Relaxed structures from a DFT study of the Σ3 (112)[1-10] symmetric tilt grain boundary in fluorite CoSi2

They can include metastable forms and reference structures, such as a clean host or a free molecule. Learned potentials proposed many of the starting structures, and made any amorphous part.

One form of the boundary (22 Co and 44 Si atoms), relaxed in r2SCAN:
66
Lattice="3.7587 0 0 0 9.2068 0 0 0 24.1439" pbc="T T T"
Si 0.94 2.658 0.63
Co 0.94 4.964 0.704
Si 0.94 7.256 0.708
Co 2.819 1.883 1.716
Si 2.819 4.176 1.766
Si 2.819 8.781 1.757
Si 0.94 1.11 2.743
Si 0.94 5.637 2.865
Co 0.94 8.037 2.941
Si 2.819 7.158 3.796
Si 2.819 2.5 3.89
Co 2.819 4.871 3.98
Co 0.94 1.507 5.032
Si 0.94 3.895 5.021
Si 0.94 8.322 5.17
Si 2.819 6.542 6.138
Si 2.819 1.953 6.346
Co 2.819 4.265 6.318
Co 0.94 7.354 7.173
Si 0.94 0.483 7.265
Si 0.94 5.027 7.383
Co 2.819 1.152 8.418
Si 2.819 3.489 8.44
Si 2.819 8.073 8.366
Si 0.94 6.58 9.425
Si 0.94 1.953 9.52
Co 0.94 4.265 9.52
Co 2.819 7.322 10.526
Si 2.819 0.421 10.588
Si 2.819 5.02 10.596
Si 0.94 8.09 11.615
Co 0.94 1.186 11.69
Si 0.94 3.487 11.682
Si 2.819 6.549 12.702
Si 2.819 1.951 12.78
Co 2.819 4.243 12.776
Si 0.94 0.426 13.829
Si 0.94 5.031 13.838
Co 0.94 7.324 13.788
Si 2.819 8.096 14.815
Si 2.819 3.57 14.937
Co 2.819 1.17 15.013
Si 0.94 2.049 15.868
Si 0.94 6.707 15.962
Co 0.94 4.336 16.052
Si 2.819 5.311 17.093
Co 2.819 7.699 17.104
Si 2.819 0.884 17.242
Si 0.94 2.665 18.21
Co 0.94 4.941 18.39
Si 0.94 7.253 18.418
Co 2.819 1.853 19.244
Si 2.819 8.724 19.337
Si 2.819 4.18 19.455
Si 0.94 1.133 20.438
Si 0.94 5.718 20.512
Co 0.94 8.054 20.49
Si 2.819 2.627 21.497
Co 2.819 4.942 21.592
Si 2.819 7.254 21.592
Co 0.94 1.885 22.597
Si 0.94 4.187 22.668
Si 0.94 8.785 22.66
Si 2.819 1.117 23.687
Si 2.819 5.72 23.754
Co 2.819 8.021 23.762

One form of the boundary (22 Co and 44 Si atoms), relaxed in r2SCAN:
66
Lattice="3.7587 0 0 0 9.2068 0 0 0 24.1439" pbc="T T T"
Si 2.819 5.72 0.048
Co 2.819 8.021 0.056
Si 0.94 2.658 1.068
Co 0.94 4.964 1.142
Si 0.94 7.256 1.146
Co 2.819 1.883 2.154
Si 2.819 4.176 2.204
Si 2.819 8.781 2.195
Si 0.94 1.111 3.181
Si 0.94 5.637 3.303
Co 0.94 8.037 3.379
Si 2.819 7.158 4.234
Si 2.819 2.5 4.328
Co 2.819 4.871 4.418
Co 0.94 1.507 5.47
Si 0.94 3.895 5.459
Si 0.94 8.322 5.608
Si 2.819 6.541 6.576
Si 2.819 1.953 6.784
Co 2.819 4.265 6.756
Co 0.94 7.354 7.611
Si 0.94 0.483 7.703
Si 0.94 5.027 7.821
Si 2.819 8.073 8.804
Co 2.819 1.152 8.856
Si 2.819 3.489 8.878
Si 0.94 6.58 9.863
Si 0.94 1.953 9.958
Co 0.94 4.265 9.958
Si 2.819 0.421 11.026
Si 2.819 5.019 11.034
Co 2.819 7.322 10.964
Co 0.94 1.185 12.128
Si 0.94 3.487 12.12
Si 0.94 8.089 12.053
Si 2.819 6.548 13.14
Si 2.819 1.951 13.218
Co 2.819 4.242 13.214
Co 0.94 7.324 14.226
Si 0.94 0.426 14.267
Si 0.94 5.031 14.276
Si 2.819 8.096 15.253
Si 2.819 3.57 15.375
Co 2.819 1.17 15.451
Si 0.94 2.049 16.306
Si 0.94 6.707 16.4
Co 0.94 4.336 16.49
Si 2.819 5.312 17.531
Co 2.819 7.7 17.542
Si 2.819 0.885 17.68
Si 0.94 2.665 18.648
Co 0.94 4.941 18.828
Si 0.94 7.254 18.856
Co 2.819 1.853 19.682
Si 2.819 8.724 19.775
Si 2.819 4.18 19.893
Si 0.94 1.134 20.876
Co 0.94 8.055 20.927
Si 0.94 5.718 20.95
Si 2.819 2.627 21.935
Co 2.819 4.942 22.03
Si 2.819 7.254 22.03
Co 0.94 1.885 23.036
Si 0.94 4.188 23.106
Si 0.94 8.786 23.098
Si 2.819 1.117 24.125

One form of the boundary (24 Co and 48 Si atoms), relaxed in r2SCAN:
72
Lattice="3.7587 0 0 0 9.2068 0 0 0 26.1539" pbc="T T T"
Si 1.879 4.193 0.015
Co 1.879 6.497 0.004
Si 1.879 8.818 0.068
Co 0 3.441 1.145
Si 0 5.731 1.105
Si 0 1.153 1.152
Si 1.879 7.255 2.099
Si 1.879 2.686 2.236
Co 1.879 0.372 2.296
Si 0 4.174 3.302
Co 0 6.551 3.314
Si 0 8.856 3.255
Si 1.879 5.655 4.222
Si 1.879 1.193 4.424
Co 1.879 7.969 4.38
Co 1.879 3.454 4.472
Co 0 0.14 5.545
Si 0 2.544 5.498
Si 0 6.968 5.577
Si 1.879 4.842 6.538
Si 1.879 0.336 6.782
Co 0 5.766 7.527
Si 0 3.456 7.676
Si 0 8.085 7.77
Si 1.879 6.497 8.742
Si 1.879 1.931 8.79
Co 1.879 8.801 8.831
Co 0 2.7 9.788
Si 0 5.028 9.812
Si 0 0.381 9.937
Si 1.879 3.468 10.927
Co 1.879 5.771 10.905
Si 1.879 8.06 11.001
Si 0 1.945 11.999
Si 0 6.515 12.027
Co 0 8.831 12.087
Si 1.879 0.389 13.145
Co 1.879 2.71 13.081
Si 1.879 5.014 13.092
Si 0 3.476 14.182
Co 0 5.766 14.222
Si 0 8.054 14.229
Si 1.879 1.952 15.176
Si 1.879 6.52 15.313
Co 1.879 8.834 15.373
Si 0 0.351 16.332
Co 0 2.656 16.391
Si 0 5.032 16.379
Si 1.879 3.552 17.299
Co 1.879 1.238 17.456
Co 1.879 5.752 17.548
Si 1.879 8.013 17.501
Si 0 6.663 18.575
Co 0 9.067 18.622
Si 0 2.239 18.654
Si 1.879 4.365 19.615
Si 1.879 8.871 19.859
Co 0 3.441 20.604
Si 0 1.121 20.847
Si 0 5.751 20.753
Si 1.879 2.709 21.819
Co 1.879 0.406 21.908
Si 1.879 7.276 21.867
Si 0 4.179 22.889
Co 0 6.507 22.865
Si 0 8.826 23.014
Co 1.879 3.436 23.982
Si 1.879 5.739 24.004
Si 1.879 1.146 24.078
Si 0 2.691 25.104
Si 0 7.262 25.076
Co 0 0.376 25.164

One form of the boundary (44 Co and 88 Si atoms), relaxed in r2SCAN:
132
Lattice="7.5173 0 0 3.7587 9.2068 0 0 0 24.1088" pbc="T T T"
Si 4.685 5.651 0.025
Si 8.452 5.653 0.012
Co 8.456 7.968 0.035
Si 2.812 2.583 1.057
Si 6.576 2.578 1.051
Co 2.798 4.893 1.128
Co 6.578 4.885 1.102
Si 6.567 7.19 1.086
Si 10.339 7.198 1.102
Co 4.69 1.827 2.137
Si 4.698 8.731 2.146
Co 0.94 1.839 2.169
Si 4.694 4.132 2.189
Si 8.444 4.141 2.219
Si 8.444 8.737 2.16
Si 2.821 1.029 3.241
Si 6.571 1.056 3.208
Si 2.806 5.616 3.272
Si 6.572 5.591 3.276
Co 6.567 7.938 3.28
Co 10.331 7.976 3.296
Si 4.69 7.133 4.192
Si 8.453 7.148 4.2
Si 4.698 2.514 4.269
Si 8.464 2.547 4.295
Co 4.681 4.85 4.39
Co 8.456 4.885 4.504
Si 2.794 3.924 5.427
Si 6.572 3.952 5.436
Co 2.839 1.554 5.506
Co 6.616 1.6 5.474
Si 6.606 8.411 5.489
Si 10.317 8.42 5.51
Si 8.445 6.396 6.484
Si 4.701 6.574 6.532
Si 0.942 1.777 6.646
Si 4.76 1.948 6.691
Co 4.679 4.275 6.791
Co 6.609 7.345 7.533
Co 10.297 7.401 7.547
Si 2.851 0.402 7.654
Si 6.558 0.503 7.682
Co 2.741 2.874 7.697
Si 6.583 5.078 7.758
Si 2.872 5.191 7.782
Si 4.707 8.119 8.731
Co 0.98 1.239 8.758
Co 4.657 1.251 8.792
Si 8.449 8.135 8.759
Si 4.775 3.568 8.911
Si 8.403 3.565 8.869
Co 2.812 4.286 9.85
Si 2.819 6.635 9.842
Si 6.582 6.648 9.822
Si 6.589 2.001 9.908
Co 6.619 4.34 9.917
Si 2.819 1.979 9.986
Co 4.693 7.388 10.902
Co 8.468 7.387 10.918
Si 0.95 0.472 10.965
Si 4.695 0.468 10.982
Si 4.697 5.086 10.988
Si 8.493 5.087 11.019
Co 6.584 1.238 12.047
Si 6.579 8.144 12.019
Si 10.344 8.141 12.04
Co 2.82 1.239 12.089
Si 2.824 3.554 12.067
Si 6.591 3.556 12.08
Si 4.709 2.017 13.14
Si 4.7 6.629 13.105
Si 8.464 6.624 13.111
Si 0.937 2.009 13.156
Co 4.698 4.321 13.157
Co 8.478 4.314 13.182
Si 2.832 0.47 14.215
Si 6.578 0.475 14.201
Si 6.582 5.074 14.243
Co 6.586 7.38 14.191
Co 10.336 7.368 14.223
Si 2.832 5.066 14.274
Co 4.709 1.269 15.335
Si 4.703 3.615 15.33
Si 8.47 3.591 15.327
Si 4.705 8.151 15.263
Si 8.455 8.177 15.295
Co 0.945 1.231 15.351
Si 6.586 2.073 16.247
Si 2.823 2.059 16.255
Si 2.812 6.66 16.35
Si 6.578 6.692 16.323
Co 6.595 4.357 16.445
Co 2.82 4.321 16.558
Si 4.67 0.796 17.544
Si 4.704 5.255 17.49
Si 8.482 5.283 17.482
Co 4.66 7.607 17.528
Si 0.958 0.787 17.564
Co 8.437 7.653 17.561
Si 2.831 2.811 18.538
Si 6.575 2.633 18.586
Si 6.516 7.258 18.746
Si 10.334 7.429 18.7
Co 6.597 4.931 18.845
Co 0.979 1.806 19.601
Co 4.667 1.862 19.587
Si 4.718 8.704 19.736
Si 8.425 8.805 19.709
Si 8.404 4.016 19.836
Si 4.693 4.129 19.812
Co 8.535 6.332 19.751
Si 2.827 1.072 20.813
Si 6.569 1.088 20.785
Co 6.619 7.956 20.846
Co 10.296 7.968 20.812
Si 2.873 5.642 20.924
Si 6.501 5.639 20.965
Si 4.694 2.559 21.876
Si 8.457 2.572 21.896
Co 8.464 4.921 21.904
Co 4.657 4.867 21.971
Si 4.687 7.206 21.963
Si 8.457 7.228 22.041
Co 2.808 1.82 22.973
Co 6.583 1.819 22.956
Si 6.579 4.121 23.043
Si 6.581 8.739 23.036
Si 10.326 8.734 23.02
Si 2.783 4.119 23.073
Si 0.932 1.066 24.095
Si 4.697 1.063 24.074
Co 4.692 7.969 24.101

One form of the boundary (44 Co and 88 Si atoms), relaxed in r2SCAN:
132
Lattice="7.5173 0 0 0 9.2068 0 0 0 24.1433" pbc="T T T"
Si 2.829 2.509 0.134
Si 6.568 2.516 0.158
Co 2.81 4.811 0.165
Co 6.587 4.818 0.189
Si 2.819 7.117 0.158
Si 6.576 7.119 0.17
Si 0.939 8.692 1.223
Si 4.699 8.661 1.217
Co 4.695 1.738 1.265
Co 0.943 1.793 1.259
Si 0.942 4.097 1.306
Si 4.694 4.052 1.259
Si 2.819 5.549 2.327
Si 6.578 5.553 2.34
Co 2.823 7.89 2.334
Co 6.574 7.895 2.341
Si 2.811 0.987 2.353
Si 6.585 0.991 2.354
Si 4.698 7.073 3.244
Si 0.94 7.144 3.267
Si 4.697 2.446 3.4
Si 0.943 2.544 3.381
Co 4.696 4.785 3.431
Co 0.942 4.905 3.588
Si 2.826 3.958 4.549
Si 6.572 3.961 4.543
Si 2.809 8.484 4.497
Si 6.589 8.486 4.501
Co 2.739 1.608 4.637
Co 6.66 1.614 4.636
Si 0.943 6.297 5.594
Si 4.699 6.693 5.634
Co 0.942 9.05 5.763
Si 4.699 2.098 5.858
Si 0.942 2.195 5.895
Co 4.702 4.414 5.859
Co 2.761 7.466 6.6
Co 6.638 7.466 6.601
Si 2.897 0.593 6.792
Si 6.504 0.595 6.79
Si 6.558 5.176 6.849
Si 2.844 5.175 6.851
Si 4.7 8.161 7.811
Co 0.942 1.246 7.917
Co 4.701 1.251 7.947
Si 0.942 3.613 7.89
Si 0.941 8.162 7.924
Si 4.699 3.589 7.956
Si 2.816 6.702 8.924
Si 6.582 6.7 8.925
Si 2.811 2.071 9.009
Si 6.59 2.067 9.012
Co 2.793 4.385 8.96
Co 6.607 4.38 8.955
Co 0.942 7.445 10.043
Co 4.698 7.44 9.991
Si 0.942 0.539 10.097
Si 4.698 0.533 10.105
Si 0.939 5.15 10.099
Si 4.702 5.133 10.059
Si 6.583 3.619 11.149
Si 2.83 8.208 11.139
Si 6.568 8.196 11.143
Co 2.817 1.32 11.154
Co 6.582 1.306 11.162
Si 2.815 3.63 11.156
Si 0.942 2.087 12.242
Si 4.698 2.09 12.23
Co 4.707 4.395 12.237
Si 0.95 6.691 12.23
Si 4.688 6.698 12.206
Co 0.931 4.389 12.26
Si 2.818 0.546 13.289
Si 6.578 0.515 13.294
Si 2.823 5.154 13.331
Co 6.574 7.413 13.331
Co 2.822 7.469 13.337
Si 6.575 5.11 13.378
Co 0.944 1.312 14.412
Co 4.695 1.317 14.406
Si 0.939 3.654 14.411
Si 4.698 3.657 14.399
Si 0.932 8.216 14.426
Si 4.706 8.219 14.425
Si 2.819 2.133 15.315
Si 6.578 2.063 15.339
Co 2.821 4.421 15.503
Si 6.575 6.663 15.453
Si 2.82 6.761 15.471
Co 6.575 4.302 15.66
Si 0.929 0.72 16.572
Si 4.709 0.723 16.569
Si 0.946 5.246 16.614
Si 4.691 5.248 16.62
Co 0.857 7.593 16.707
Co 4.778 7.599 16.708
Si 2.818 2.513 17.705
Si 6.574 2.91 17.666
Co 6.575 0.157 17.834
Co 2.816 4.793 17.931
Si 2.818 7.108 17.929
Si 6.575 7.012 17.966
Co 0.879 1.74 18.672
Co 4.757 1.741 18.671
Si 0.959 4.031 18.921
Si 4.673 4.032 18.923
Si 1.013 8.612 18.861
Si 4.621 8.613 18.863
Si 2.817 1.045 19.883
Si 6.576 1.045 19.996
Si 2.819 5.617 20.027
Si 6.575 5.593 19.962
Co 2.817 7.955 20.018
Co 6.575 7.96 19.989
Si 0.935 2.507 20.997
Si 4.701 2.505 20.996
Co 0.91 4.826 21.026
Co 4.725 4.821 21.031
Si 0.927 7.14 21.083
Si 4.706 7.135 21.081
Co 2.82 1.767 22.062
Co 6.575 1.762 22.115
Si 2.815 4.073 22.131
Si 6.578 4.057 22.17
Si 2.819 8.674 22.177
Si 6.576 8.668 22.169
Si 0.949 1.011 23.214
Si 4.687 0.999 23.211
Si 0.935 5.587 23.221
Si 4.703 5.577 23.228
Co 0.936 7.901 23.234
Co 4.7 7.887 23.225

The boundary's supercell (66 Co and 132 Si atoms), relaxed in r2SCAN:
198
Lattice="11.276 0 0 0 9.2068 0 0 0 24.1439" pbc="T T T"
Si 0.939 2.661 0.628
Si 4.699 2.66 0.628
Si 8.457 2.66 0.629
Co 0.94 4.968 0.7
Co 4.698 4.967 0.7
Co 8.457 4.967 0.7
Si 0.94 7.26 0.705
Si 4.698 7.259 0.704
Si 8.457 7.259 0.704
Co 2.819 1.884 1.713
Co 6.578 1.884 1.714
Co 10.336 1.884 1.714
Si 2.819 4.177 1.76
Si 6.578 4.177 1.76
Si 10.336 4.177 1.76
Si 2.819 8.782 1.759
Si 6.578 8.781 1.759
Si 10.336 8.782 1.76
Si 0.94 1.115 2.742
Si 4.698 1.114 2.744
Si 8.457 1.114 2.745
Si 0.94 5.638 2.862
Si 4.698 5.637 2.862
Si 8.457 5.637 2.862
Co 0.94 8.038 2.941
Co 4.698 8.037 2.94
Co 8.457 8.037 2.94
Si 2.819 7.157 3.795
Si 6.578 7.157 3.795
Si 10.336 7.156 3.795
Si 2.819 2.497 3.889
Si 6.578 2.498 3.889
Si 10.336 2.498 3.889
Co 2.819 4.87 3.974
Co 6.578 4.87 3.974
Co 10.337 4.87 3.974
Co 0.94 1.506 5.032
Co 4.698 1.509 5.034
Co 8.457 1.51 5.034
Si 0.94 3.895 5.017
Si 4.699 3.897 5.016
Si 8.457 3.898 5.015
Si 0.94 8.319 5.169
Si 4.698 8.322 5.167
Si 8.457 8.322 5.167
Si 2.819 6.538 6.137
Si 6.578 6.538 6.137
Si 10.336 6.538 6.137
Si 2.818 1.947 6.345
Si 6.577 1.947 6.346
Si 10.338 1.947 6.346
Co 2.819 4.261 6.312
Co 6.578 4.262 6.312
Co 10.336 4.262 6.313
Co 0.94 7.349 7.171
Co 4.698 7.35 7.17
Co 8.457 7.351 7.17
Si 0.94 0.48 7.26
Si 4.698 0.481 7.26
Si 8.457 0.481 7.26
Si 0.94 5.022 7.378
Si 4.699 5.022 7.378
Si 8.457 5.023 7.378
Co 2.819 1.146 8.418
Co 6.578 1.146 8.418
Co 10.336 1.146 8.418
Si 2.819 3.482 8.436
Si 6.578 3.482 8.436
Si 10.336 3.482 8.436
Si 2.819 8.067 8.366
Si 6.578 8.067 8.366
Si 10.336 8.067 8.366
Si 0.94 6.573 9.422
Si 4.698 6.574 9.421
Si 8.457 6.574 9.422
Si 0.94 1.946 9.521
Si 4.698 1.946 9.521
Si 8.457 1.946 9.521
Co 0.94 4.256 9.517
Co 4.698 4.257 9.517
Co 8.457 4.257 9.517
Co 2.819 7.313 10.521
Co 6.578 7.313 10.521
Co 10.336 7.313 10.521
Si 2.819 0.414 10.587
Si 6.578 0.414 10.587
Si 10.336 0.414 10.588
Si 2.819 5.013 10.59
Si 6.578 5.013 10.59
Si 10.336 5.013 10.59
Si 0.94 8.079 11.612
Si 4.698 8.079 11.612
Si 8.457 8.079 11.612
Co 0.94 1.177 11.69
Co 4.698 1.177 11.69
Co 8.457 1.177 11.69
Si 0.94 3.479 11.681
Si 4.698 3.479 11.681
Si 8.457 3.479 11.681
Si 2.819 6.547 12.701
Si 6.577 6.547 12.7
Si 10.336 6.546 12.7
Si 2.819 1.947 12.776
Si 6.578 1.947 12.776
Si 10.336 1.947 12.777
Co 2.819 4.239 12.772
Co 6.578 4.239 12.772
Co 10.336 4.239 12.772
Si 0.94 0.425 13.831
Si 4.698 0.425 13.831
Si 8.457 0.425 13.831
Si 0.94 5.03 13.832
Si 4.698 5.03 13.832
Si 8.457 5.03 13.832
Co 0.94 7.323 13.785
Co 4.698 7.323 13.786
Co 8.457 7.323 13.785
Si 2.819 8.093 14.816
Si 6.578 8.093 14.816
Si 10.336 8.092 14.814
Si 2.819 3.57 14.934
Si 6.578 3.569 14.934
Si 10.336 3.569 14.934
Co 2.819 1.17 15.012
Co 6.578 1.17 15.012
Co 10.336 1.168 15.013
Si 0.94 2.05 15.867
Si 4.698 2.05 15.867
Si 8.457 2.05 15.867
Co 0.939 4.337 16.046
Co 4.698 4.337 16.046
Co 8.457 4.337 16.046
Si 0.94 6.709 15.961
Si 4.698 6.709 15.961
Si 8.457 6.709 15.961
Si 2.819 5.309 17.087
Si 6.577 5.309 17.088
Si 10.336 5.311 17.089
Co 2.819 7.697 17.106
Co 6.578 7.698 17.106
Co 10.336 7.701 17.104
Si 2.819 0.885 17.239
Si 6.577 0.885 17.239
Si 10.336 0.887 17.241
Si 0.94 2.669 18.209
Si 4.698 2.668 18.209
Si 8.457 2.669 18.209
Co 0.94 4.945 18.385
Co 4.698 4.945 18.384
Co 8.457 4.945 18.384
Si 0.938 7.26 18.418
Si 4.699 7.26 18.418
Si 8.458 7.26 18.417
Co 2.819 1.856 19.242
Co 6.578 1.856 19.242
Co 10.336 1.857 19.243
Si 2.819 8.726 19.332
Si 6.578 8.726 19.332
Si 10.336 8.727 19.332
Si 2.819 4.184 19.45
Si 6.577 4.184 19.45
Si 10.336 4.185 19.45
Si 0.94 1.14 20.438
Si 4.698 1.14 20.438
Si 8.457 1.14 20.438
Si 0.94 5.725 20.508
Si 4.698 5.724 20.508
Si 8.457 5.725 20.508
Co 0.94 8.061 20.49
Co 4.698 8.06 20.49
Co 8.457 8.06 20.49
Si 2.819 2.633 21.494
Si 6.578 2.633 21.493
Si 10.336 2.634 21.494
Co 2.819 4.95 21.589
Co 6.578 4.95 21.589
Co 10.336 4.95 21.589
Si 2.819 7.261 21.592
Si 6.578 7.261 21.592
Si 10.336 7.261 21.593
Co 0.94 1.894 22.593
Co 4.698 1.894 22.593
Co 8.457 1.894 22.593
Si 0.94 4.194 22.662
Si 4.698 4.194 22.662
Si 8.457 4.194 22.662
Si 0.94 8.793 22.659
Si 4.698 8.792 22.659
Si 8.457 8.793 22.659
Si 2.819 1.128 23.684
Si 6.578 1.128 23.684
Si 10.336 1.128 23.684
Si 2.819 5.728 23.753
Si 6.578 5.728 23.753
Si 10.336 5.728 23.753
Co 2.819 8.03 23.762
Co 6.578 8.03 23.762
Co 10.336 8.03 23.762

The cleaved cell (22 Co and 44 Si atoms), relaxed in r2SCAN:
66
Lattice="3.7587 0 0 0 9.2068 0 0 0 37.1439" pbc="T T F"
Co 0.942 1.181 7.138
Si 0.942 8.13 7.19
Si 0.942 3.45 7.316
Si 2.821 6.579 8.114
Si 2.821 1.926 8.181
Co 2.821 4.297 8.18
Si 0.942 0.428 9.269
Si 0.942 5.047 9.302
Co 0.942 7.331 9.29
Si 2.821 3.48 10.334
Co 2.821 1.182 10.357
Si 2.821 8.075 10.382
Co 0.942 4.25 11.437
Si 0.942 1.954 11.465
Si 0.942 6.56 11.459
Si 2.821 0.426 12.534
Si 2.821 5.02 12.542
Co 2.821 7.325 12.547
Co 0.942 1.199 13.648
Si 0.942 3.499 13.616
Si 0.942 8.109 13.603
Si 2.821 1.956 14.735
Co 2.821 4.246 14.726
Si 2.821 6.546 14.695
Si 0.942 0.434 15.787
Si 0.942 5.032 15.795
Co 0.942 7.328 15.773
Si 2.821 8.109 16.789
Si 2.821 3.58 16.89
Co 2.821 1.18 16.971
Si 0.942 2.061 17.827
Si 0.942 6.717 17.943
Co 0.942 4.347 18.015
Si 2.821 5.321 19.056
Co 2.821 7.72 19.08
Si 2.821 0.905 19.202
Si 0.942 2.686 20.167
Co 0.942 4.964 20.354
Si 0.942 7.277 20.388
Co 2.821 1.879 21.202
Si 2.821 8.751 21.307
Si 2.821 4.204 21.421
Si 0.942 1.159 22.399
Si 0.942 5.743 22.479
Co 0.942 8.08 22.454
Si 2.821 2.65 23.463
Co 2.821 4.966 23.558
Si 2.821 7.276 23.554
Co 0.942 1.903 24.555
Si 0.942 4.196 24.631
Si 0.942 8.816 24.624
Si 2.821 1.147 25.67
Si 2.821 5.75 25.721
Co 2.821 8.041 25.721
Si 0.942 2.647 26.742
Co 0.942 4.969 26.803
Si 0.942 7.267 26.82
Co 2.821 1.912 27.841
Si 2.821 4.209 27.881
Si 2.821 8.838 27.853
Si 0.942 1.167 29.026
Si 0.942 5.72 28.977
Co 0.942 8.086 28.968
Si 2.821 7.236 29.837
Si 2.821 2.698 29.952
Co 2.821 4.963 30.006

The cleaved cell (22 Co and 44 Si atoms), relaxed in r2SCAN:
66
Lattice="3.7587 0 0 0 9.2068 0 0 0 37.1439" pbc="T T F"
Co 2.821 4.127 6.756
Si 2.821 6.363 6.805
Si 0.942 4.943 7.693
Co 0.942 7.252 7.668
Si 0.942 0.339 7.76
Co 2.821 1.187 8.707
Si 2.821 8.088 8.728
Si 2.821 3.435 8.844
Si 0.942 1.926 9.85
Si 0.942 6.525 9.831
Co 0.942 4.233 9.893
Si 2.821 0.425 10.889
Si 2.821 5.019 10.939
Co 2.821 7.321 10.893
Co 0.942 1.173 12.023
Si 0.942 3.467 12.048
Si 0.942 8.093 11.974
Si 2.821 1.938 13.116
Co 2.821 4.238 13.12
Si 2.821 6.545 13.066
Co 0.942 7.322 14.142
Si 0.942 0.427 14.17
Si 0.942 5.031 14.181
Si 2.821 8.103 15.162
Si 2.821 3.57 15.281
Co 2.821 1.173 15.355
Si 0.942 2.056 16.211
Si 0.942 6.712 16.317
Co 0.942 4.343 16.394
Si 2.821 5.323 17.438
Co 2.821 7.716 17.454
Si 2.821 0.9 17.589
Si 0.942 2.677 18.554
Co 0.942 4.953 18.731
Si 0.942 7.269 18.771
Co 2.821 1.872 19.589
Si 2.821 8.743 19.688
Si 2.821 4.194 19.802
Si 0.942 1.15 20.785
Si 0.942 5.738 20.848
Co 0.942 8.072 20.84
Si 2.821 2.649 21.848
Co 2.821 4.965 21.932
Si 2.821 7.27 21.941
Co 0.942 1.902 22.945
Si 0.942 4.195 23.005
Si 0.942 8.812 23.011
Si 2.821 1.144 24.061
Si 2.821 5.734 24.099
Co 2.821 8.046 24.104
Si 0.942 2.657 25.135
Co 0.942 4.953 25.171
Si 0.942 7.253 25.171
Co 2.821 1.889 26.243
Si 2.821 4.199 26.268
Si 2.821 8.79 26.268
Si 0.942 1.137 27.316
Si 0.942 5.715 27.317
Co 0.942 8.017 27.356
Si 2.821 2.679 28.401
Co 2.821 4.985 28.448
Si 2.821 7.225 28.448
Si 0.942 4.13 29.403
Si 0.942 8.844 29.404
Co 0.942 1.864 29.509
Si 2.821 1.097 30.388
